Relaxed structures from a DFT study of these cases:
- PCl3 adsorbed on Ge(100)-(2×1), with one H on each dimer atom
- the reaction Ge-H* + PCl3 → Ge-Cl* + PHCl2 on Ge(100)-(2×1), with one H on each dimer atom
- the reaction PCl3 → PCl2* + Cl* on Ge(100)-(2×1), with one H on each dimer atom

They can include metastable forms and reference structures, such as a clean host or a free molecule. Learned potentials proposed many of the starting structures, and made any amorphous part.

A slab (3 Cl, 56 Ge, 24 H and 1 P atoms), relaxed in r2SCAN+rVV10 with the first 32 atoms held:
84
Lattice="11.3135 0 0 0 11.3135 0 0 0 27.5" pbc="T T F"
H 3.677 0.848 6.007
H 9.331 0.846 6
H 4.808 1.98 6.007
H 10.467 1.982 6
H 0.846 3.674 6
H 6.505 3.677 6.007
H 1.982 4.811 6
H 7.637 4.808 6.007
H 3.674 6.503 6
H 9.334 6.505 6.007
H 4.811 7.639 6
H 10.465 7.637 6.007
H 0.848 9.334 6.007
H 6.503 9.331 6
H 1.98 10.465 6.007
H 7.639 10.467 6
Ge 2.828 0 6.937
Ge 8.485 0 6.937
Ge 0 2.828 6.937
Ge 5.657 2.828 6.937
Ge 2.828 5.657 6.937
Ge 8.485 5.657 6.937
Ge 0 8.485 6.937
Ge 5.657 8.485 6.937
Ge 1.414 1.414 8.352
Ge 7.071 1.414 8.352
Ge 4.243 4.243 8.352
Ge 9.899 4.243 8.352
Ge 1.414 7.071 8.352
Ge 7.071 7.071 8.352
Ge 4.243 9.899 8.352
Ge 9.899 9.899 8.352
Ge 11.291 0.021 9.759
Ge 8.506 2.806 9.758
Ge 2.807 2.852 9.757
Ge 0.023 5.635 9.757
Ge 5.634 5.679 9.759
Ge 2.85 8.462 9.759
Ge 8.463 8.507 9.758
Ge 5.679 11.292 9.757
Ge 4.243 1.416 11.081
Ge 7.069 4.242 11.085
Ge 9.902 7.072 11.082
Ge 1.414 9.897 11.085
Ge 9.898 1.413 11.253
Ge 1.417 4.246 11.253
Ge 4.242 7.071 11.256
Ge 7.07 9.898 11.252
Ge 2.83 0.001 12.44
Ge 5.654 2.829 12.449
Ge 8.486 5.658 12.44
Ge 0.001 8.482 12.449
Ge 0.002 2.83 12.706
Ge 2.83 5.658 12.72
Ge 5.657 8.485 12.714
Ge 8.482 11.31 12.711
Ge 1.497 1.335 13.993
Ge 6.986 1.492 14.001
Ge 4.323 4.159 14.012
Ge 9.822 4.326 13.993
Ge 7.158 6.991 14
Ge 1.332 7.152 14.013
Ge 9.978 9.815 14.002
Ge 4.162 9.986 14
Ge 6.206 5.116 15.247
Ge 2.287 9.035 15.248
Ge 5.124 0.532 15.267
Ge 3.354 2.294 15.265
Ge 7.966 3.351 15.251
Ge 10.78 6.183 15.265
Ge 9.017 7.952 15.267
Ge 0.522 10.794 15.252
H 5.5 0.15 16.709
H 2.959 2.663 16.704
H 8.341 2.982 16.696
H 5.87 5.486 16.7
H 11.149 5.789 16.704
H 8.636 8.329 16.708
H 2.658 8.699 16.701
H 0.153 11.168 16.697
P 3.431 6.259 17.875
Cl 4.819 7.647 18.502
Cl 4.022 4.62 18.972
Cl 1.792 6.849 18.973

A slab (3 Cl, 56 Ge, 24 H and 1 P atoms), relaxed in r2SCAN+rVV10 with the first 32 atoms held:
84
Lattice="11.3135 0 0 0 11.3135 0 0 0 27.5" pbc="T T F"
H 3.677 0.848 6.007
H 9.331 0.846 6
H 4.808 1.98 6.007
H 10.467 1.982 6
H 0.846 3.674 6
H 6.505 3.677 6.007
H 1.982 4.811 6
H 7.637 4.808 6.007
H 3.674 6.503 6
H 9.334 6.505 6.007
H 4.811 7.639 6
H 10.465 7.637 6.007
H 0.848 9.334 6.007
H 6.503 9.331 6
H 1.98 10.465 6.007
H 7.639 10.467 6
Ge 2.828 0 6.937
Ge 8.485 0 6.937
Ge 0 2.828 6.937
Ge 5.657 2.828 6.937
Ge 2.828 5.657 6.937
Ge 8.485 5.657 6.937
Ge 0 8.485 6.937
Ge 5.657 8.485 6.937
Ge 1.414 1.414 8.352
Ge 7.071 1.414 8.352
Ge 4.243 4.243 8.352
Ge 9.899 4.243 8.352
Ge 1.414 7.071 8.352
Ge 7.071 7.071 8.352
Ge 4.243 9.899 8.352
Ge 9.899 9.899 8.352
Ge 11.292 0.023 9.757
Ge 8.508 2.806 9.757
Ge 2.806 2.85 9.758
Ge 0.022 5.634 9.759
Ge 5.635 5.679 9.757
Ge 2.85 8.463 9.757
Ge 8.463 8.506 9.759
Ge 5.678 11.291 9.759
Ge 4.241 1.413 11.085
Ge 7.073 4.243 11.081
Ge 9.899 7.069 11.085
Ge 1.415 9.901 11.082
Ge 9.903 1.417 11.253
Ge 1.414 4.242 11.256
Ge 4.241 7.07 11.252
Ge 7.07 9.898 11.253
Ge 2.825 0 12.448
Ge 5.658 2.829 12.441
Ge 8.485 5.653 12.448
Ge 0.001 8.486 12.442
Ge 8.488 0.002 12.706
Ge 0.002 2.83 12.719
Ge 2.829 5.657 12.714
Ge 5.654 8.482 12.711
Ge 1.495 1.331 14.012
Ge 6.993 1.497 13.993
Ge 4.33 4.162 14
Ge 9.817 4.323 14.011
Ge 7.149 6.986 14.001
Ge 1.334 7.158 14.002
Ge 9.983 9.821 13.994
Ge 4.158 9.977 14.001
Ge 3.378 2.286 15.246
Ge 10.772 6.206 15.248
Ge 5.138 0.521 15.251
Ge 7.952 3.354 15.264
Ge 6.19 5.123 15.266
Ge 9.007 7.965 15.251
Ge 2.295 9.018 15.267
Ge 0.526 10.78 15.266
H 5.511 0.153 16.697
H 3.042 2.656 16.7
H 8.323 2.959 16.703
H 5.808 5.501 16.707
H 11.14 5.868 16.701
H 8.638 8.339 16.697
H 2.673 8.637 16.708
H 0.132 11.152 16.704
P 0.615 3.423 17.876
Cl 1.994 4.824 18.492
Cl 1.22 1.793 18.98
Cl 10.289 4.007 18.978

A slab (3 Cl, 56 Ge, 24 H and 1 P atoms), relaxed in r2SCAN+rVV10 with the first 32 atoms held:
84
Lattice="11.3135 0 0 0 11.3135 0 0 0 27.5" pbc="T T F"
H 3.677 0.848 6.007
H 9.331 0.846 6
H 4.808 1.98 6.007
H 10.467 1.982 6
H 0.846 3.674 6
H 6.505 3.677 6.007
H 1.982 4.811 6
H 7.637 4.808 6.007
H 3.674 6.503 6
H 9.334 6.505 6.007
H 4.811 7.639 6
H 10.465 7.637 6.007
H 0.848 9.334 6.007
H 6.503 9.331 6
H 1.98 10.465 6.007
H 7.639 10.467 6
Ge 2.828 0 6.937
Ge 8.485 0 6.937
Ge 0 2.828 6.937
Ge 5.657 2.828 6.937
Ge 2.828 5.657 6.937
Ge 8.485 5.657 6.937
Ge 0 8.485 6.937
Ge 5.657 8.485 6.937
Ge 1.414 1.414 8.352
Ge 7.071 1.414 8.352
Ge 4.243 4.243 8.352
Ge 9.899 4.243 8.352
Ge 1.414 7.071 8.352
Ge 7.071 7.071 8.352
Ge 4.243 9.899 8.352
Ge 9.899 9.899 8.352
Ge 0.006 0.011 9.755
Ge 8.487 2.813 9.753
Ge 2.801 2.855 9.762
Ge 0.018 5.639 9.757
Ge 5.646 5.654 9.756
Ge 2.844 8.483 9.755
Ge 8.458 8.512 9.763
Ge 5.685 11.285 9.764
Ge 4.242 1.412 11.082
Ge 7.045 4.209 11.132
Ge 9.896 7.074 11.083
Ge 1.448 9.925 11.134
Ge 9.901 1.409 11.187
Ge 4.248 7.072 11.192
Ge 1.407 4.25 11.255
Ge 7.07 9.9 11.275
Ge 8.475 5.654 12.445
Ge 0 8.496 12.444
Ge 2.88 0.043 12.527
Ge 5.61 2.779 12.52
Ge 8.526 0.032 12.681
Ge 11.264 2.821 12.663
Ge 2.834 5.707 12.664
Ge 5.63 8.446 12.686
Ge 1.417 1.346 13.989
Ge 7.048 1.491 14.024
Ge 4.312 4.243 13.986
Ge 9.808 4.321 13.993
Ge 7.149 6.987 13.997
Ge 1.333 7.164 13.989
Ge 9.98 9.823 13.999
Ge 4.169 9.921 14.039
H 7.073 9.899 15.106
Ge 10.79 6.181 15.239
Ge 2.697 2.963 15.281
Ge 7.955 3.376 15.286
Ge 6.188 5.14 15.283
Ge 9.024 7.945 15.25
Ge 2.276 9.012 15.293
Ge 0.515 10.783 15.285
Ge 5.987 10.994 15.269
H 1.748 3.918 16.03
H 8.337 3.012 16.728
H 5.798 5.508 16.721
H 11.177 5.801 16.677
H 8.662 8.296 16.699
H 2.628 8.616 16.733
H 0.135 11.171 16.722
Cl 3.74 1.928 16.916
P 6.015 11.068 17.639
Cl 8.088 11.234 17.752
Cl 5.723 9.021 17.874

A slab (3 Cl, 56 Ge, 24 H and 1 P atoms), relaxed in r2SCAN+rVV10 with the first 32 atoms held:
84
Lattice="11.3135 0 0 0 11.3135 0 0 0 27.5" pbc="T T F"
H 3.677 0.848 6.007
H 9.331 0.846 6
H 4.808 1.98 6.007
H 10.467 1.982 6
H 0.846 3.674 6
H 6.505 3.677 6.007
H 1.982 4.811 6
H 7.637 4.808 6.007
H 3.674 6.503 6
H 9.334 6.505 6.007
H 4.811 7.639 6
H 10.465 7.637 6.007
H 0.848 9.334 6.007
H 6.503 9.331 6
H 1.98 10.465 6.007
H 7.639 10.467 6
Ge 2.828 0 6.937
Ge 8.485 0 6.937
Ge 0 2.828 6.937
Ge 5.657 2.828 6.937
Ge 2.828 5.657 6.937
Ge 8.485 5.657 6.937
Ge 0 8.485 6.937
Ge 5.657 8.485 6.937
Ge 1.414 1.414 8.352
Ge 7.071 1.414 8.352
Ge 4.243 4.243 8.352
Ge 9.899 4.243 8.352
Ge 1.414 7.071 8.352
Ge 7.071 7.071 8.352
Ge 4.243 9.899 8.352
Ge 9.899 9.899 8.352
Ge 11.292 0.021 9.757
Ge 8.507 2.807 9.758
Ge 2.808 2.852 9.756
Ge 0.024 5.636 9.756
Ge 5.634 5.68 9.76
Ge 2.852 8.462 9.76
Ge 8.461 8.506 9.757
Ge 5.678 11.29 9.757
Ge 4.242 1.414 11.08
Ge 7.07 4.243 11.085
Ge 9.9 7.072 11.08
Ge 1.415 9.899 11.084
Ge 9.899 1.414 11.25
Ge 1.424 4.253 11.251
Ge 4.243 7.07 11.26
Ge 7.06 9.89 11.251
Ge 2.831 0 12.444
Ge 5.654 2.827 12.444
Ge 8.485 5.66 12.444
Ge 0 8.482 12.444
Ge 0.01 2.837 12.694
Ge 2.833 5.664 12.73
Ge 5.649 8.481 12.73
Ge 8.477 11.304 12.694
Ge 1.497 1.346 13.984
Ge 6.988 1.479 13.984
Ge 4.33 4.156 14.016
Ge 9.835 4.326 13.983
Ge 7.158 6.984 14.016
Ge 1.332 7.165 14.017
Ge 9.967 9.817 13.984
Ge 4.148 9.982 14.017
Ge 7.992 3.322 15.227
Ge 6.236 5.078 15.244
Ge 0.496 10.817 15.23
Ge 5.128 0.531 15.262
Ge 3.357 2.291 15.264
Ge 10.783 6.186 15.262
Ge 9.022 7.956 15.264
Ge 2.251 9.062 15.262
H 5.514 0.165 16.706
H 2.972 2.656 16.707
H 8.363 2.952 16.674
H 5.933 5.38 16.726
H 11.15 5.799 16.705
H 8.658 8.341 16.707
H 2.557 8.755 16.731
H 0.119 11.195 16.672
Cl 3.09 5.95 17.325
Cl 5.365 8.227 17.317
P 4.636 6.684 18.481
Cl 3.556 7.771 19.858

A slab (3 Cl, 56 Ge, 24 H and 1 P atoms), relaxed in r2SCAN+rVV10 with the first 32 atoms held:
84
Lattice="11.3135 0 0 0 11.3135 0 0 0 27.5" pbc="T T F"
H 3.677 0.848 6.007
H 9.331 0.846 6
H 4.808 1.98 6.007
H 10.467 1.982 6
H 0.846 3.674 6
H 6.505 3.677 6.007
H 1.982 4.811 6
H 7.637 4.808 6.007
H 3.674 6.503 6
H 9.334 6.505 6.007
H 4.811 7.639 6
H 10.465 7.637 6.007
H 0.848 9.334 6.007
H 6.503 9.331 6
H 1.98 10.465 6.007
H 7.639 10.467 6
Ge 2.828 0 6.937
Ge 8.485 0 6.937
Ge 0 2.828 6.937
Ge 5.657 2.828 6.937
Ge 2.828 5.657 6.937
Ge 8.485 5.657 6.937
Ge 0 8.485 6.937
Ge 5.657 8.485 6.937
Ge 1.414 1.414 8.352
Ge 7.071 1.414 8.352
Ge 4.243 4.243 8.352
Ge 9.899 4.243 8.352
Ge 1.414 7.071 8.352
Ge 7.071 7.071 8.352
Ge 4.243 9.899 8.352
Ge 9.899 9.899 8.352
Ge 11.292 0.022 9.759
Ge 8.51 2.806 9.757
Ge 2.806 2.85 9.759
Ge 0.022 5.632 9.757
Ge 5.635 5.68 9.758
Ge 2.85 8.466 9.758
Ge 8.462 8.507 9.758
Ge 5.676 11.292 9.758
Ge 4.24 1.413 11.086
Ge 7.075 4.243 11.08
Ge 9.899 7.067 11.08
Ge 1.415 9.902 11.086
Ge 9.901 1.415 11.255
Ge 1.413 4.241 11.255
Ge 4.242 7.074 11.253
Ge 7.067 9.9 11.253
Ge 5.664 2.826 12.438
Ge 8.485 5.657 12.445
Ge 0.003 8.478 12.438
Ge 2.823 0.005 12.457
Ge 8.482 0.001 12.709
Ge -0.001 2.83 12.72
Ge 2.827 5.66 12.709
Ge 5.654 8.488 12.716
Ge 1.491 1.337 14.023
Ge 6.99 1.498 14.004
Ge 4.333 4.165 13.983
Ge 9.815 4.327 14.005
Ge 7.153 6.99 14.002
Ge 1.331 7.152 14.004
Ge 9.977 9.809 13.983
Ge 4.158 9.985 14.01
Ge 3.375 2.31 15.25
Ge 0.518 10.767 15.249
Ge 5.128 0.534 15.267
Ge 7.952 3.363 15.263
Ge 6.186 5.126 15.257
Ge 10.78 6.19 15.263
Ge 9.016 7.956 15.257
Ge 2.294 9.014 15.266
H 5.501 0.165 16.712
H 3.04 2.741 16.688
H 8.329 2.989 16.705
H 5.799 5.501 16.698
H 11.154 5.815 16.707
H 8.642 8.344 16.698
H 2.664 8.641 16.712
H 0.087 11.101 16.688
P 0.585 2.236 17.963
Cl 1.916 0.91 18.812
Cl 10.175 1.714 18.961
Cl 1.093 3.96 18.967

A slab (3 Cl, 56 Ge, 24 H and 1 P atoms), relaxed in r2SCAN+rVV10 with the first 32 atoms held:
84
Lattice="11.3135 0 0 0 11.3135 0 0 0 27.5" pbc="T T F"
H 3.677 0.848 6.007
H 9.331 0.846 6
H 4.808 1.98 6.007
H 10.467 1.982 6
H 0.846 3.674 6
H 6.505 3.677 6.007
H 1.982 4.811 6
H 7.637 4.808 6.007
H 3.674 6.503 6
H 9.334 6.505 6.007
H 4.811 7.639 6
H 10.465 7.637 6.007
H 0.848 9.334 6.007
H 6.503 9.331 6
H 1.98 10.465 6.007
H 7.639 10.467 6
Ge 2.828 0 6.937
Ge 8.485 0 6.937
Ge 0 2.828 6.937
Ge 5.657 2.828 6.937
Ge 2.828 5.657 6.937
Ge 8.485 5.657 6.937
Ge 0 8.485 6.937
Ge 5.657 8.485 6.937
Ge 1.414 1.414 8.352
Ge 7.071 1.414 8.352
Ge 4.243 4.243 8.352
Ge 9.899 4.243 8.352
Ge 1.414 7.071 8.352
Ge 7.071 7.071 8.352
Ge 4.243 9.899 8.352
Ge 9.899 9.899 8.352
Ge 11.291 0.021 9.759
Ge 8.505 2.806 9.758
Ge 2.807 2.852 9.76
Ge 0.024 5.634 9.757
Ge 5.635 5.679 9.759
Ge 2.85 8.459 9.756
Ge 8.464 8.508 9.758
Ge 5.678 11.294 9.758
Ge 4.245 1.418 11.089
Ge 7.068 4.24 11.088
Ge 9.901 7.072 11.08
Ge 1.412 9.892 11.081
Ge 9.896 1.415 11.253
Ge 1.415 4.244 11.256
Ge 4.241 7.069 11.255
Ge 7.071 9.902 11.253
Ge 8.493 5.653 12.44
Ge 11.31 8.485 12.448
Ge 2.83 11.307 12.437
Ge 5.652 2.834 12.46
Ge 8.481 0.003 12.718
Ge 11.309 2.831 12.711
Ge 2.827 5.658 12.723
Ge 5.653 8.488 12.709
Ge 1.492 1.325 13.985
Ge 6.986 1.499 14.014
Ge 4.318 4.165 14.028
Ge 9.815 4.325 14.009
Ge 7.159 6.993 13.986
Ge 1.326 7.154 14.01
Ge 9.98 9.817 14.004
Ge 4.158 9.98 14.005
Ge 5.121 0.528 15.27
Ge 3.346 2.281 15.256
Ge 7.955 3.362 15.276
Ge 6.201 5.139 15.255
Ge 10.775 6.192 15.268
Ge 9.01 7.956 15.259
Ge 2.292 9.02 15.266
Ge 0.529 10.786 15.257
H 5.489 0.155 16.715
H 2.919 2.614 16.696
H 8.318 2.998 16.725
H 5.868 5.567 16.694
H 11.142 5.822 16.714
H 8.622 8.326 16.7
H 2.66 8.65 16.711
H 0.159 11.168 16.7
P 3.402 5.081 17.962
Cl 4.723 3.761 18.838
Cl 3.904 6.817 18.949
Cl 1.667 4.577 18.952

A slab (3 Cl, 56 Ge, 24 H and 1 P atoms), relaxed in r2SCAN+rVV10 with the first 32 atoms held:
84
Lattice="11.3135 0 0 0 11.3135 0 0 0 27.5" pbc="T T F"
H 3.677 0.848 6.007
H 9.331 0.846 6
H 4.808 1.98 6.007
H 10.467 1.982 6
H 0.846 3.674 6
H 6.505 3.677 6.007
H 1.982 4.811 6
H 7.637 4.808 6.007
H 3.674 6.503 6
H 9.334 6.505 6.007
H 4.811 7.639 6
H 10.465 7.637 6.007
H 0.848 9.334 6.007
H 6.503 9.331 6
H 1.98 10.465 6.007
H 7.639 10.467 6
Ge 2.828 0 6.937
Ge 8.485 0 6.937
Ge 0 2.828 6.937
Ge 5.657 2.828 6.937
Ge 2.828 5.657 6.937
Ge 8.485 5.657 6.937
Ge 0 8.485 6.937
Ge 5.657 8.485 6.937
Ge 1.414 1.414 8.352
Ge 7.071 1.414 8.352
Ge 4.243 4.243 8.352
Ge 9.899 4.243 8.352
Ge 1.414 7.071 8.352
Ge 7.071 7.071 8.352
Ge 4.243 9.899 8.352
Ge 9.899 9.899 8.352
Ge 8.475 8.48 9.743
Ge 5.666 0.006 9.755
Ge 11.291 0.027 9.757
Ge 8.51 2.803 9.761
Ge 2.813 2.852 9.765
Ge 0.007 5.639 9.764
Ge 5.631 5.682 9.761
Ge 2.851 8.461 9.758
Ge 4.26 1.449 11.131
Ge 7.087 4.258 11.083
Ge 9.88 7.055 11.12
Ge 1.417 9.905 11.075
Ge 1.399 4.236 11.24
Ge 7.061 9.879 11.173
Ge 9.91 1.424 11.261
Ge 4.236 7.065 11.262
Ge 2.822 0.011 12.448
Ge 0.014 8.48 12.439
Ge 5.7 2.891 12.508
Ge 8.464 5.632 12.508
Ge 8.517 11.213 12.625
Ge 0.004 2.842 12.737
Ge 2.81 5.632 12.706
Ge 5.66 8.524 12.668
Ge 6.896 1.252 13.866
Ge 1.496 1.332 14.014
Ge 7.134 7.06 13.983
Ge 1.339 7.152 13.997
Ge 9.998 9.799 14
Ge 4.13 9.958 13.987
Ge 4.301 4.17 14.059
Ge 9.824 4.317 14.053
H 7.892 2.028 14.853
Ge 5.076 0.477 15.283
Ge 3.351 2.28 15.302
Ge 10.796 6.206 15.255
Ge 9.018 7.961 15.273
Ge 2.282 9.008 15.261
Ge 0.527 10.785 15.271
Ge 5.559 5.809 15.37
Ge 8.211 3.54 15.792
H 4.503 6.825 15.854
H 5.561 0.109 16.69
H 2.963 2.631 16.744
H 11.174 5.845 16.7
H 8.641 8.361 16.707
H 2.684 8.637 16.696
H 0.143 11.146 16.711
Cl 9.606 2.43 17.103
P 6.821 5.329 17.307
Cl 5.724 3.816 18.206
Cl 6.153 6.981 18.466

A molecule (2 Cl, 1 H and 1 P atoms), relaxed in r2SCAN+rVV10:
4
pbc="F F F"
H 0.302 -0.168 -1.269
P 0.631 -0.255 0.112
Cl -1.079 -1.278 0.631
Cl 0.146 1.701 0.526

A slab (3 Cl, 56 Ge, 24 H and 1 P atoms), relaxed in r2SCAN+rVV10 with the first 32 atoms held:
84
Lattice="11.3135 0 0 0 11.3135 0 0 0 27.5" pbc="T T F"
H 3.677 0.848 6.007
H 9.331 0.846 6
H 4.808 1.98 6.007
H 10.467 1.982 6
H 0.846 3.674 6
H 6.505 3.677 6.007
H 1.982 4.811 6
H 7.637 4.808 6.007
H 3.674 6.503 6
H 9.334 6.505 6.007
H 4.811 7.639 6
H 10.465 7.637 6.007
H 0.848 9.334 6.007
H 6.503 9.331 6
H 1.98 10.465 6.007
H 7.639 10.467 6
Ge 2.828 0 6.937
Ge 8.485 0 6.937
Ge 0 2.828 6.937
Ge 5.657 2.828 6.937
Ge 2.828 5.657 6.937
Ge 8.485 5.657 6.937
Ge 0 8.485 6.937
Ge 5.657 8.485 6.937
Ge 1.414 1.414 8.352
Ge 7.071 1.414 8.352
Ge 4.243 4.243 8.352
Ge 9.899 4.243 8.352
Ge 1.414 7.071 8.352
Ge 7.071 7.071 8.352
Ge 4.243 9.899 8.352
Ge 9.899 9.899 8.352
Ge 0.005 0.01 9.755
Ge 8.487 2.813 9.754
Ge 2.802 2.855 9.762
Ge 0.018 5.639 9.757
Ge 5.646 5.653 9.755
Ge 2.843 8.482 9.754
Ge 8.458 8.512 9.763
Ge 5.685 11.285 9.763
Ge 4.243 1.413 11.082
Ge 7.045 4.209 11.133
Ge 9.896 7.075 11.084
Ge 1.448 9.924 11.134
Ge 9.901 1.409 11.189
Ge 4.248 7.071 11.191
Ge 1.407 4.25 11.255
Ge 7.07 9.901 11.275
Ge 8.475 5.655 12.444
Ge 0.001 8.496 12.446
Ge 2.878 0.044 12.523
Ge 5.612 2.779 12.522
Ge 8.527 0.03 12.681
Ge 11.265 2.822 12.665
Ge 2.835 5.706 12.665
Ge 5.626 8.446 12.683
Ge 1.416 1.343 13.987
Ge 7.051 1.491 14.027
Ge 4.312 4.24 13.988
Ge 9.808 4.325 13.992
Ge 7.147 6.99 13.996
Ge 1.334 7.164 13.993
Ge 9.98 9.824 13.999
Ge 4.165 9.921 14.033
H 7.07 9.896 15.088
Ge 10.788 6.184 15.242
Ge 9.021 7.947 15.25
Ge 2.699 2.955 15.282
Ge 7.957 3.38 15.288
Ge 6.187 5.142 15.283
Ge 2.276 9.014 15.293
Ge 0.514 10.783 15.285
Ge 5.984 10.99 15.262
H 1.748 3.908 16.032
H 8.345 3.021 16.729
H 5.798 5.523 16.719
H 11.173 5.8 16.68
H 8.663 8.303 16.697
H 2.635 8.627 16.734
H 0.134 11.175 16.721
Cl 3.74 1.915 16.915
P 6.007 11.022 17.634
Cl 5.753 8.965 17.821
Cl 8.078 11.214 17.758
